Relaxed point defects in MgCd7O8 (P3m1)

Each is one defect in a periodic cell, named by the atoms that it adds and removes. Nearby atoms may have rearranged, and its site needn't be the most stable one. Unless it was free, the lattice is the bulk crystal's, which may come from another functional.

Mn in place of one Cd atom (Cd41Mg6MnO48, charge +3, atomic moments summing to 1.9 μB), relaxed in r2SCAN:
96
Lattice="0 0 -11.1953 0 -12.4411 0 -10.7743 -6.2206 0" pbc="T T T"
O -7.218 -12.462 -9.257
O 0 -12.403 -9.257
O -3.556 -6.241 -9.256
O -5.456 -15.569 -9.059
O -3.58 -12.37 -9.057
O -9.029 -9.38 -9.057
O -5.32 -9.346 -9.058
O -7.195 -6.148 -9.058
O -1.748 -3.16 -9.057
O -9.354 -15.337 -8.869
O -1.419 -9.116 -8.869
O 0 -6.665 -8.866
Cd -3.592 -14.512 -8.521
Cd -7.184 -8.29 -8.521
Cd -7.168 -14.446 -8.419
Cd -1.746 -11.458 -8.42
Cd -8.91 -11.425 -8.421
Cd -5.454 -11.436 -8.421
Cd -3.606 -8.226 -8.419
Cd -9.029 -5.236 -8.42
Cd -5.32 -5.217 -8.421
Cd -1.862 -5.205 -8.42
Cd -0.001 -2.003 -8.42
Mn 0.001 -8.301 -8.344
O 0 -8.299 -6.626
O -7.183 -8.296 -6.311
O -3.591 -2.076 -6.311
O -9.136 -17.679 -6.231
O -7.219 -14.354 -6.23
O -8.858 -11.518 -6.232
O -5.546 -11.497 -6.21
O -1.639 -11.458 -6.231
O -3.556 -8.133 -6.23
O -5.229 -5.277 -6.21
O -1.917 -5.297 -6.231
O 0 -1.892 -6.209
Cd -3.6 -12.427 -5.666
Cd -8.998 -9.335 -5.668
Cd -5.375 -9.347 -5.667
Cd -7.175 -6.206 -5.666
Cd -5.399 -3.126 -5.668
Cd -1.776 -3.115 -5.668
Cd -8.888 -15.607 -5.615
Mg -7.193 -12.447 -5.613
Mg -0.001 -12.433 -5.612
Cd -1.887 -9.386 -5.615
Mg -3.583 -6.226 -5.613
Cd 0 -6.123 -5.617
O -7.208 -12.454 -3.659
O -0.001 -12.412 -3.657
O -3.567 -6.233 -3.658
O -5.418 -15.555 -3.453
O -3.582 -12.41 -3.452
O -9 -9.353 -3.454
O -5.358 -9.335 -3.453
O -7.194 -6.189 -3.451
O -1.776 -3.133 -3.454
O -8.976 -15.552 -3.442
O -1.8 -9.332 -3.442
O 0 -6.218 -3.442
Cd -5.443 -11.434 -2.857
Cd -7.185 -8.293 -2.864
Cd -5.332 -5.214 -2.857
Cd -3.591 -2.072 -2.864
Cd -0.001 -2.008 -2.857
Cd -7.176 -14.456 -2.803
Cd -8.927 -11.424 -2.803
Cd -1.752 -11.437 -2.801
Cd -0.001 -8.294 -2.81
Cd -3.6 -8.236 -2.803
Cd -9.024 -5.215 -2.801
Cd -1.847 -5.204 -2.803
O -9.118 -17.675 -0.551
O -10.773 -14.519 -0.596
O -7.21 -14.368 -0.554
O -8.867 -11.504 -0.553
O -5.561 -11.504 -0.626
O -1.656 -11.454 -0.551
O -7.183 -8.295 -0.639
O -3.562 -8.147 -0.554
O -5.212 -5.284 -0.626
O -1.906 -5.284 -0.553
O -3.589 -2.075 -0.639
O 0 -1.873 -0.626
Cd -8.954 -15.565 -0.095
Cd -3.62 -12.406 -0.096
Cd -5.368 -9.371 -0.097
Cd -9.024 -9.327 -0.095
Cd -1.818 -9.344 -0.094
Cd -7.154 -6.185 -0.096
Cd 0 -6.2 -0.096
Cd -5.405 -3.15 -0.097
Cd -1.749 -3.107 -0.095
Mg -7.194 -12.447 -0.02
Mg 0 -12.429 -0.02
Mg -3.58 -6.227 -0.02

Mn in place of one Cd atom (Cd41Mg6MnO48, charge +1, atomic moments summing to 3.7 μB), loosely relaxed in r2SCAN:
96
Lattice="0 0 -11.1953 0 -12.4411 0 -10.7743 -6.2206 0" pbc="T T T"
Cd -10.756 -12.418 -11.172
O -7.188 -12.459 -9.253
O -10.761 -6.233 -9.257
O -3.546 -6.249 -9.237
O -5.479 -15.572 -9.031
O -9.275 -15.422 -9.029
O -3.582 -12.401 -9.043
O -8.987 -9.349 -9.047
O -5.301 -9.339 -9.024
O -7.198 -6.142 -9.039
O -1.771 -3.153 -9.038
O -10.712 -12.659 -8.881
O -1.502 -9.286 -8.907
Cd -7.27 -14.483 -8.454
Cd -7.157 -8.272 -8.487
Cd -3.616 -2.087 -8.487
Cd -9.047 -17.605 -8.448
Cd -1.731 -11.469 -8.411
Cd -8.909 -11.42 -8.41
Cd -5.445 -11.442 -8.405
Cd -10.769 -8.251 -8.407
Cd -3.508 -8.271 -8.426
Mn -0.02 -8.292 -8.41
Cd -5.305 -5.23 -8.409
Cd -1.796 -5.233 -8.414
O -0.07 -8.244 -6.472
O -3.612 -14.511 -6.272
O -7.18 -8.276 -6.272
O -9.147 -17.666 -6.232
O -7.242 -14.348 -6.24
O -8.834 -11.483 -6.201
O -5.544 -11.489 -6.187
O -1.649 -11.476 -6.201
O -3.571 -8.125 -6.221
O -5.237 -5.268 -6.19
O -1.946 -5.265 -6.209
O -0.003 -1.897 -6.189
Cd -5.447 -15.554 -5.68
Cd -9.021 -15.531 -5.666
Cd -3.593 -12.41 -5.656
Cd -8.995 -9.334 -5.654
Cd -5.358 -9.332 -5.669
Cd -7.203 -6.167 -5.674
Cd -0.004 -6.162 -5.669
Cd -1.787 -3.117 -5.658
Mg -7.195 -12.447 -5.612
Mg 0 -12.431 -5.614
Cd -1.826 -9.347 -5.638
Mg -3.586 -6.223 -5.605
O -10.773 -18.645 -3.657
O -7.199 -12.459 -3.653
O -3.569 -6.24 -3.643
O -5.426 -15.561 -3.455
O -8.993 -15.544 -3.463
O 0.001 -6.185 -3.466
O -3.585 -12.411 -3.433
O -8.99 -9.345 -3.432
O -5.354 -9.332 -3.444
O -1.808 -9.339 -3.437
O -7.189 -6.182 -3.449
O -1.787 -3.129 -3.435
Cd -3.606 -14.514 -2.86
Cd -7.175 -8.282 -2.86
Cd -0.003 -2.015 -2.851
Cd -9.027 -17.637 -2.823
Cd -7.198 -14.471 -2.81
Cd -8.933 -11.431 -2.802
Cd -5.446 -11.429 -2.849
Cd -1.745 -11.429 -2.803
Cd -0.016 -8.26 -2.834
Cd -3.585 -8.247 -2.778
Cd -5.327 -5.213 -2.846
Cd -1.835 -5.211 -2.79
O -9.122 -17.702 -0.586
O -7.202 -14.368 -0.573
O -8.847 -11.501 -0.568
O -5.549 -11.503 -0.617
O -1.648 -11.482 -0.564
O -7.168 -8.296 -0.635
O -0.012 -8.273 -0.634
O -5.209 -5.292 -0.611
O -1.904 -5.29 -0.553
O -3.599 -2.087 -0.635
O 0 -1.9 -0.621
O -3.551 -8.16 -0.535
Cd -8.977 -15.569 -0.09
Cd -3.607 -12.415 -0.076
Cd -5.357 -9.371 -0.06
Cd -9.009 -9.337 -0.08
Cd -7.165 -6.184 -0.074
Cd -5.417 -3.154 -0.067
Cd -1.758 -3.123 -0.073
Mg -7.187 -12.452 -0.014
Cd -1.785 -9.363 -0.022
Mg -10.769 -6.232 -0.016
Mg -3.569 -6.237 0

Mn in place of one Cd atom (Cd41Mg6MnO48, charge +2, atomic moments summing to 2.8 μB), relaxed in r2SCAN:
96
Lattice="0 0 -11.1953 0 -12.4411 0 -10.7743 -6.2206 0" pbc="T T T"
O -10.772 -18.654 -9.262
O -7.209 -12.454 -9.257
O -3.553 -6.24 -9.253
O -3.585 -12.381 -9.05
O -9.003 -9.346 -9.057
O -1.769 -3.137 -9.054
O -5.48 -15.566 -9.046
O -5.305 -9.34 -9.047
O -7.197 -6.141 -9.047
O -9.339 -15.396 -8.886
O -10.749 -12.705 -8.894
O -1.454 -9.218 -8.87
Cd -3.615 -14.513 -8.505
Cd -7.163 -8.276 -8.504
Cd -9.044 -17.649 -8.429
Cd -7.227 -14.456 -8.434
Cd -1.739 -11.454 -8.423
Cd -8.926 -11.409 -8.433
Cd -5.456 -11.435 -8.414
Mn -0.014 -8.263 -8.394
Cd -3.551 -8.244 -8.43
Cd -5.311 -5.219 -8.415
Cd -1.826 -5.202 -8.435
Cd -0.001 -2.012 -8.412
O -0.013 -8.293 -6.622
O -7.174 -8.295 -6.291
O -3.602 -2.082 -6.291
O -9.139 -17.691 -6.225
O -7.227 -14.358 -6.233
O -8.842 -11.51 -6.227
O -5.541 -11.498 -6.198
O -1.64 -11.481 -6.218
O -3.552 -8.137 -6.23
O -5.232 -5.278 -6.199
O -1.928 -5.293 -6.231
O 0 -1.907 -6.194
Cd -8.945 -15.587 -5.655
Cd -5.423 -15.567 -5.67
Cd -10.771 -12.372 -5.667
Cd -3.593 -12.425 -5.664
Cd -1.841 -9.378 -5.655
Cd -8.991 -9.346 -5.671
Cd -5.357 -9.344 -5.668
Cd -7.186 -6.196 -5.667
Cd -1.782 -3.129 -5.672
Mg -7.191 -12.452 -5.615
Mg -3.582 -6.232 -5.615
Mg 0.001 -0.002 -5.608
O -10.772 -18.635 -3.651
O -7.206 -12.464 -3.657
O -3.566 -6.242 -3.656
O -8.988 -15.548 -3.467
O -8.996 -9.356 -3.451
O -1.792 -9.331 -3.467
O 0 -6.223 -3.481
O -1.779 -3.138 -3.451
O -5.424 -15.559 -3.448
O -3.582 -12.413 -3.444
O -5.353 -9.336 -3.447
O -7.194 -6.188 -3.446
Cd -5.446 -11.437 -2.858
Cd -7.182 -8.293 -2.866
Cd -5.327 -5.219 -2.856
Cd -3.594 -2.076 -2.866
Cd -0.001 -2.013 -2.865
Cd -9.023 -17.643 -2.804
Cd -7.192 -14.47 -2.8
Cd -8.938 -11.436 -2.814
Cd -1.751 -11.425 -2.806
Cd -0.004 -8.287 -2.8
Cd -3.583 -8.249 -2.798
Cd -1.834 -5.216 -2.809
O -9.12 -17.675 -0.558
O -7.219 -14.372 -0.552
O -8.856 -11.495 -0.574
O -5.557 -11.504 -0.626
O -1.653 -11.46 -0.56
O -7.174 -8.291 -0.642
O -0.006 -8.278 -0.592
O -5.212 -5.285 -0.623
O -1.909 -5.278 -0.568
O -3.598 -2.077 -0.642
O 0.001 -1.881 -0.635
O -3.553 -8.153 -0.55
Cd -8.972 -15.563 -0.051
Cd -3.614 -12.408 -0.085
Cd -5.363 -9.37 -0.085
Cd -9.017 -9.325 -0.092
Cd -7.159 -6.182 -0.083
Cd -5.412 -3.15 -0.084
Cd -1.754 -3.107 -0.09
Cd -10.767 -12.397 -0.032
Mg -7.194 -12.446 -0.02
Mg 0.001 -12.437 -0.02
Cd -1.806 -9.352 -0.04
Mg -3.574 -6.228 -0.016

Mn in place of one Cd atom (Cd41Mg6MnO48, charge +3, atomic moments summing to 1.9 μB), relaxed in HSE06:
96
Lattice="0 0 -11.1953 0 -12.4411 0 -10.7743 -6.2206 0" pbc="T T T"
O -7.205 -12.455 -9.251
O 0 -12.417 -9.252
O -3.569 -6.234 -9.251
O -5.45 -15.563 -9.058
O -3.575 -12.377 -9.058
O -9.022 -9.378 -9.057
O -5.324 -9.342 -9.058
O -7.2 -6.156 -9.058
O -1.753 -3.158 -9.057
O -9.369 -15.327 -8.872
O -1.405 -9.106 -8.872
O -0.001 -6.674 -8.871
Cd -3.591 -14.512 -8.51
Cd -7.183 -8.291 -8.51
Cd -7.145 -14.431 -8.41
Cd -1.742 -11.484 -8.412
Cd -8.885 -11.412 -8.412
Cd -5.438 -11.43 -8.417
Mn 0 -8.296 -8.356
Cd -3.629 -8.21 -8.41
Cd -9.033 -5.263 -8.412
Cd -5.337 -5.21 -8.417
Cd -1.889 -5.192 -8.411
Cd -0.001 -2.018 -8.416
O 0 -8.298 -6.654
O -7.184 -8.296 -6.307
O -3.591 -2.075 -6.307
O -9.127 -17.679 -6.231
O -7.213 -14.362 -6.23
O -8.861 -11.51 -6.232
O -5.539 -11.493 -6.21
O -1.648 -11.458 -6.231
O -3.561 -8.141 -6.23
O -5.235 -5.273 -6.21
O -1.913 -5.291 -6.231
O 0 -1.9 -6.209
Cd -3.605 -12.431 -5.661
Cd -8.996 -9.329 -5.662
Cd -5.383 -9.349 -5.662
Cd -7.17 -6.211 -5.66
Cd -5.391 -3.129 -5.662
Cd -1.779 -3.109 -5.662
Cd -8.87 -15.617 -5.612
Mg -7.19 -12.446 -5.605
Mg 0 -12.435 -5.605
Cd -1.904 -9.397 -5.612
Mg -3.585 -6.226 -5.605
Cd 0 -6.102 -5.612
O -7.207 -12.453 -3.644
O -0.001 -12.413 -3.644
O -3.569 -6.232 -3.644
O -5.412 -15.554 -3.452
O -3.584 -12.415 -3.451
O -8.997 -9.349 -3.452
O -5.363 -9.333 -3.452
O -7.192 -6.194 -3.451
O -1.779 -3.128 -3.452
O -8.978 -15.551 -3.448
O -1.797 -9.331 -3.448
O 0 -6.22 -3.447
Cd -5.438 -11.431 -2.857
Cd -7.185 -8.292 -2.858
Cd -5.337 -5.211 -2.857
Cd -3.591 -2.072 -2.858
Cd -0.001 -2.013 -2.856
Cd -7.173 -14.462 -2.808
Cd -8.931 -11.419 -2.809
Cd -1.758 -11.437 -2.807
Cd -0.001 -8.294 -2.818
Cd -3.602 -8.242 -2.808
Cd -9.018 -5.216 -2.807
Cd -1.844 -5.198 -2.809
O -9.11 -17.674 -0.559
O -7.209 -14.376 -0.561
O -8.872 -11.498 -0.561
O -5.553 -11.5 -0.628
O -1.663 -11.453 -0.559
O -7.184 -8.296 -0.638
O 0.001 -8.299 -0.605
O -3.564 -8.156 -0.56
O -5.221 -5.28 -0.628
O -1.9 -5.279 -0.56
O -3.59 -2.075 -0.638
O 0 -1.884 -0.627
Cd -8.954 -15.567 -0.123
Cd -3.622 -12.411 -0.093
Cd -5.373 -9.371 -0.093
Cd -9.022 -9.324 -0.092
Cd -1.819 -9.346 -0.123
Cd -7.152 -6.19 -0.093
Cd 0.001 -6.198 -0.126
Cd -5.401 -3.151 -0.093
Cd -1.752 -3.104 -0.092
Mg -7.192 -12.447 -0.023
Mg 0 -12.432 -0.023
Mg -3.582 -6.226 -0.023

Mn in place of one Cd atom (Cd41Mg6MnO48, charge +2, atomic moments summing to 2.9 μB), relaxed in HSE06:
96
Lattice="0 0 -11.1953 0 -12.4411 0 -10.7743 -6.2206 0" pbc="T T T"
O -7.199 -12.449 -9.251
O -10.773 -6.222 -9.256
O -3.561 -6.234 -9.246
O -8.998 -9.352 -9.055
O -1.772 -3.142 -9.051
O -5.477 -15.56 -9.044
O -3.577 -12.387 -9.049
O -5.306 -9.334 -9.044
O -7.205 -6.146 -9.045
O -9.35 -15.399 -8.902
O -10.74 -12.696 -8.89
O -1.448 -9.232 -8.883
Cd -3.613 -14.515 -8.495
Cd -7.165 -8.278 -8.495
Cd -9.051 -17.664 -8.422
Cd -7.219 -14.445 -8.428
Cd -1.734 -11.471 -8.415
Cd -8.913 -11.41 -8.422
Cd -5.441 -11.43 -8.413
Mn -0.018 -8.266 -8.409
Cd -3.558 -8.235 -8.425
Cd -5.325 -5.214 -8.415
Cd -1.835 -5.204 -8.427
Cd 0.001 -2.027 -8.412
O -0.015 -8.281 -6.646
O -7.174 -8.293 -6.287
O -3.604 -2.081 -6.287
O -9.132 -17.687 -6.224
O -7.226 -14.363 -6.234
O -8.845 -11.499 -6.222
O -5.534 -11.493 -6.201
O -1.649 -11.479 -6.217
O -3.555 -8.144 -6.232
O -5.239 -5.275 -6.203
O -1.924 -5.284 -6.227
O -0.001 -1.914 -6.199
Cd -8.94 -15.588 -5.66
Cd -5.419 -15.568 -5.664
Cd -10.771 -12.359 -5.672
Cd -3.597 -12.43 -5.657
Cd -1.848 -9.38 -5.661
Cd -8.988 -9.338 -5.662
Cd -5.362 -9.344 -5.663
Cd -7.183 -6.199 -5.66
Cd -1.786 -3.122 -5.663
Mg -7.189 -12.45 -5.609
Mg -3.583 -6.23 -5.609
Mg 0 -0.004 -5.604
O -10.773 -18.639 -3.641
O -7.203 -12.46 -3.644
O -3.568 -6.24 -3.643
O -8.995 -15.546 -3.478
O -10.773 -12.445 -3.491
O -1.786 -9.331 -3.48
O -5.421 -15.559 -3.447
O -3.583 -12.418 -3.441
O -8.991 -9.349 -3.447
O -5.356 -9.336 -3.446
O -7.193 -6.192 -3.444
O -1.783 -3.132 -3.448
Cd -5.441 -11.435 -2.854
Cd -7.179 -8.292 -2.859
Cd -5.331 -5.216 -2.852
Cd -3.596 -2.077 -2.859
Cd -0.001 -2.019 -2.86
Cd -9.02 -17.642 -2.812
Cd -7.193 -14.475 -2.812
Cd -8.943 -11.43 -2.82
Cd -1.755 -11.426 -2.814
Cd -3.582 -8.255 -2.809
Cd -0.006 -8.283 -2.805
Cd -1.829 -5.211 -2.815
O -9.113 -17.671 -0.567
O -7.221 -14.379 -0.564
O -8.866 -11.493 -0.579
O -5.548 -11.498 -0.623
O -1.661 -11.457 -0.57
O -7.174 -8.291 -0.638
O -0.007 -8.278 -0.6
O -3.552 -8.161 -0.562
O -5.22 -5.28 -0.62
O -1.898 -5.277 -0.573
O -3.599 -2.077 -0.638
O 0.001 -1.893 -0.631
Cd -8.977 -15.561 -0.073
Cd -3.615 -12.412 -0.082
Cd -5.365 -9.367 -0.079
Cd -1.803 -9.351 -0.059
Cd -9.013 -9.325 -0.087
Cd -7.159 -6.186 -0.079
Cd -5.411 -3.148 -0.079
Cd -1.758 -3.107 -0.085
Cd -10.767 -12.404 -0.034
Mg -7.194 -12.445 -0.022
Mg 0.001 -12.439 -0.023
Mg -3.573 -6.228 -0.019

Mn in place of one Cd atom (Cd41Mg6MnO48, charge +1, atomic moments summing to 3.8 μB), loosely relaxed in HSE06:
96
Lattice="0 0 -11.1953 0 -12.4411 0 -10.7743 -6.2206 0" pbc="T T T"
Cd -10.751 -12.425 -11.185
O -7.173 -12.452 -9.25
O -10.76 -6.237 -9.251
O -3.551 -6.244 -9.231
O -5.472 -15.567 -9.03
O -9.262 -15.412 -9.043
O -3.574 -12.41 -9.04
O -8.983 -9.35 -9.044
O -5.307 -9.335 -9.022
O -7.204 -6.147 -9.036
O -1.769 -3.159 -9.031
O -10.682 -12.647 -8.901
O -1.515 -9.302 -8.899
Cd -7.264 -14.474 -8.452
Cd -7.159 -8.272 -8.476
Cd -3.611 -2.092 -8.476
Cd -9.051 -17.598 -8.448
Cd -1.727 -11.479 -8.403
Cd -8.892 -11.419 -8.406
Cd -5.43 -11.438 -8.406
Cd -10.767 -8.256 -8.408
Cd -3.517 -8.264 -8.417
Mn -0.031 -8.288 -8.415
Cd -5.314 -5.225 -8.411
Cd -1.789 -5.244 -8.413
O -0.098 -8.248 -6.473
O -3.612 -14.513 -6.267
O -7.183 -8.276 -6.267
O -9.141 -17.664 -6.233
O -7.24 -14.355 -6.239
O -8.841 -11.476 -6.199
O -5.535 -11.484 -6.191
O -1.662 -11.483 -6.197
O -3.582 -8.132 -6.217
O -5.246 -5.264 -6.194
O -1.94 -5.259 -6.211
O -0.004 -1.909 -6.192
Cd -5.445 -15.555 -5.676
Cd -9.031 -15.526 -5.682
Cd -5.366 -9.332 -5.662
Cd -7.203 -6.17 -5.671
Cd -0.005 -6.168 -5.679
Cd -1.791 -3.116 -5.653
Mg -7.194 -12.444 -5.611
Cd -3.599 -12.418 -5.647
Mg -0.001 -12.434 -5.612
Cd -1.839 -9.355 -5.645
Cd -8.993 -9.333 -5.647
Mg -3.588 -6.221 -5.603
O -10.773 -18.647 -3.647
O -7.197 -12.453 -3.644
O -3.571 -6.236 -3.632
O -5.422 -15.56 -3.453
O -8.999 -15.541 -3.477
O 0.001 -6.195 -3.477
O -3.587 -12.418 -3.428
O -8.989 -9.34 -3.428
O -5.36 -9.331 -3.439
O -1.806 -9.339 -3.446
O -7.19 -6.186 -3.448
O -1.787 -3.125 -3.432
Cd -3.606 -14.517 -2.851
Cd -7.176 -8.281 -2.852
Cd -9.024 -17.632 -2.83
Cd -7.2 -14.474 -2.825
Cd -8.94 -11.429 -2.813
Cd -5.441 -11.427 -2.846
Cd -1.75 -11.427 -2.808
Cd -3.585 -8.251 -2.789
Cd -0.019 -8.264 -2.834
Cd -5.333 -5.212 -2.846
Cd -1.828 -5.209 -2.8
Cd -0.003 -2.017 -2.846
O -9.112 -17.693 -0.594
O -7.201 -14.375 -0.589
O -8.852 -11.495 -0.58
O -5.537 -11.496 -0.617
O -1.655 -11.476 -0.572
O -7.167 -8.294 -0.631
O -0.015 -8.277 -0.64
O -10.773 -8.13 -0.618
O -5.217 -5.287 -0.611
O -1.894 -5.286 -0.563
O -3.598 -2.088 -0.63
O -3.549 -8.168 -0.549
Cd -8.98 -15.561 -0.093
Cd -3.605 -12.419 -0.07
Cd -5.356 -9.367 -0.054
Cd -9.004 -9.336 -0.073
Cd -7.166 -6.186 -0.067
Cd -5.417 -3.151 -0.061
Cd -1.76 -3.123 -0.064
Mg -7.184 -12.45 -0.019
Cd -1.781 -9.361 -0.017
Mg -10.767 -6.229 -0.018
Mg -3.566 -6.236 -0.001

Co in place of one Mg atom (Cd42CoMg5O48, charge +1, atomic moments summing to 3.8 μB), relaxed in r2SCAN:
96
Lattice="0 0 -11.1953 0 -12.4411 0 -10.7743 -6.2206 0" pbc="T T T"
Co -10.771 -6.233 -11.194
O -7.183 -12.442 -9.255
O -10.769 -6.248 -9.323
O -3.592 -6.224 -9.255
O -3.574 -12.42 -9.056
O -7.198 -6.199 -9.056
O -8.97 -15.579 -9.044
O -1.805 -9.36 -9.045
O -9 -9.332 -9.046
O -5.363 -9.344 -9.036
O 0 -6.193 -9.036
O -5.411 -3.123 -9.034
O -1.775 -3.111 -9.045
Cd -7.193 -14.46 -8.421
Cd -3.599 -14.515 -8.432
Cd -8.927 -11.428 -8.418
Cd -5.429 -11.439 -8.425
Cd -1.752 -11.434 -8.406
Cd -7.175 -8.295 -8.437
Cd 0 -8.287 -8.437
Cd -3.582 -8.241 -8.419
Cd -9.016 -5.211 -8.402
Cd -5.344 -5.218 -8.425
Cd -1.848 -5.207 -8.42
Cd 0 -2.051 -8.388
O -10.772 -14.525 -6.226
O -7.189 -14.348 -6.2
O -8.828 -11.483 -6.198
O -5.53 -11.497 -6.204
O -1.639 -11.497 -6.201
O -7.188 -8.293 -6.225
O -10.773 -8.118 -6.191
O -3.583 -8.127 -6.199
O -9.132 -5.277 -6.198
O -5.243 -5.276 -6.204
O -1.944 -5.263 -6.199
O -3.583 -2.072 -6.221
Cd -5.353 -9.353 -5.672
Cd 0 -6.186 -5.671
Cd -5.42 -3.132 -5.672
Cd -8.944 -15.571 -5.641
Mg -7.182 -12.443 -5.616
Cd -3.592 -12.404 -5.645
Cd -9.008 -9.351 -5.638
Cd -1.827 -9.351 -5.644
Cd -7.179 -6.185 -5.643
Mg -3.591 -6.222 -5.616
Cd -1.763 -3.132 -5.637
Mg 0.001 -0.002 -5.599
O -7.181 -12.443 -3.658
O -3.591 -6.221 -3.659
O 0.001 -0.007 -3.643
O -5.358 -9.348 -3.451
O 0.001 -6.187 -3.45
O -5.412 -3.126 -3.45
O -8.953 -15.575 -3.414
O -3.584 -12.406 -3.419
O -1.816 -9.353 -3.418
O -9.013 -9.335 -3.411
O -7.188 -6.187 -3.417
O -1.757 -3.116 -3.41
Cd -10.772 -14.501 -2.877
Cd -3.599 -14.517 -2.882
Cd -7.169 -8.298 -2.88
Cd -7.175 -14.456 -2.822
Cd -8.927 -11.437 -2.827
Cd -5.442 -11.429 -2.823
Cd -1.742 -11.434 -2.827
Cd -10.772 -8.231 -2.799
Cd -3.594 -8.236 -2.826
Cd -9.03 -5.216 -2.827
Cd -5.33 -5.207 -2.822
Cd -1.844 -5.217 -2.825
O -3.584 -14.505 -0.663
O -7.19 -8.285 -0.662
O 0.001 -8.3 -0.659
O -9.233 -17.739 -0.568
O -7.182 -14.351 -0.597
O -8.831 -11.487 -0.601
O -5.519 -11.491 -0.596
O -1.538 -11.523 -0.573
O -3.589 -8.132 -0.6
O -5.253 -5.271 -0.595
O -1.941 -5.268 -0.599
O -0.002 -1.819 -0.521
Cd -8.954 -15.543 -0.054
Cd -10.773 -12.414 -0.058
Cd -3.586 -12.415 -0.065
Cd -8.978 -9.358 -0.054
Cd -5.365 -9.343 -0.058
Cd -1.817 -9.325 -0.055
Cd -7.185 -6.195 -0.065
Cd -5.405 -3.123 -0.056
Cd -1.796 -3.139 -0.053
Mg -7.178 -12.442 -0.014
Mg -3.595 -6.223 -0.014

Co in place of one Mg atom (Cd42CoMg5O48, charge +3, atomic moments summing to 1.9 μB), loosely relaxed in r2SCAN:
96
Lattice="0 0 -11.1953 0 -12.4411 0 -10.7743 -6.2206 0" pbc="T T T"
O -0.007 -12.44 -9.356
O -7.193 -12.454 -9.255
O -3.589 -6.225 -9.255
O -8.979 -15.591 -9.059
O -1.811 -9.357 -9.056
O -8.999 -9.331 -9.052
O -7.207 -6.203 -9.052
O -3.584 -12.428 -9.037
O -5.371 -9.347 -9.028
O -0.003 -6.195 -9.029
O -5.407 -3.123 -9.026
O -1.778 -3.106 -9.037
Cd -7.201 -14.475 -8.43
Cd -8.927 -11.428 -8.418
Cd -5.442 -11.446 -8.426
Cd -1.776 -11.422 -8.389
Cd -10.77 -8.265 -8.407
Cd -7.179 -8.297 -8.425
Cd -0.003 -8.291 -8.445
Cd -3.586 -8.244 -8.424
Cd -9.009 -5.208 -8.379
Cd -5.347 -5.225 -8.433
Cd -1.85 -5.207 -8.415
Cd -3.599 -2.078 -8.41
O -7.194 -14.358 -6.21
O -8.831 -11.482 -6.199
O -5.527 -11.5 -6.205
O -1.646 -11.495 -6.193
O -7.19 -8.294 -6.218
O 0 -8.309 -6.235
O -10.772 -8.118 -6.209
O -3.584 -8.129 -6.204
O -9.135 -5.278 -6.191
O -5.25 -5.276 -6.212
O -1.941 -5.256 -6.196
O -3.579 -2.072 -6.202
Cd -5.351 -9.357 -5.685
Cd 0.001 -6.187 -5.684
Cd -5.422 -3.136 -5.683
Cd -8.948 -15.571 -5.642
Mg -7.182 -12.446 -5.622
Cd -3.597 -12.401 -5.629
Cd -9.014 -9.353 -5.64
Cd -1.83 -9.348 -5.644
Cd -7.177 -6.185 -5.637
Mg -3.592 -6.218 -5.621
Cd -1.754 -3.131 -5.632
Mg -0.006 -0.006 -5.595
O -7.176 -12.445 -3.659
O -3.588 -6.214 -3.658
O 0.001 -0.003 -3.63
O -10.771 -12.402 -3.46
O -5.357 -9.347 -3.462
O -5.404 -3.121 -3.46
O -8.959 -15.569 -3.411
O -3.578 -12.4 -3.397
O -9.003 -9.334 -3.41
O -1.812 -9.347 -3.414
O -7.185 -6.181 -3.407
O -1.752 -3.106 -3.4
Cd -3.598 -14.516 -2.88
Cd -7.162 -8.296 -2.886
Cd 0.001 -8.267 -2.876
Cd -9.029 -17.651 -2.834
Cd -7.17 -14.46 -2.829
Cd -8.923 -11.44 -2.832
Cd -5.444 -11.424 -2.817
Cd -1.737 -11.425 -2.821
Cd -10.761 -8.233 -2.8
Cd -3.598 -8.232 -2.833
Cd -5.325 -5.201 -2.818
Cd -1.84 -5.214 -2.827
O -7.182 -8.299 -0.673
O 0 -8.305 -0.663
O -3.577 -2.073 -0.667
O -7.179 -14.361 -0.607
O -8.839 -11.485 -0.609
O -5.527 -11.488 -0.596
O -3.587 -8.135 -0.609
O -9.214 -5.329 -0.55
O -5.241 -5.262 -0.597
O -1.929 -5.258 -0.604
O -1.549 -11.559 -0.548
O -10.772 -7.997 -0.535
Cd -8.953 -15.54 -0.066
Cd -10.773 -12.414 -0.053
Cd -8.969 -9.363 -0.056
Cd -5.36 -9.345 -0.052
Cd -1.821 -9.32 -0.061
Cd -7.148 -6.216 -0.061
Co -10.765 -18.652 -0.002
Mg -7.186 -12.446 -0.018
Cd -3.619 -12.433 -0.046
Mg -3.584 -6.22 -0.018
Cd -5.401 -3.119 -0.049
Cd -1.792 -3.136 -0.044
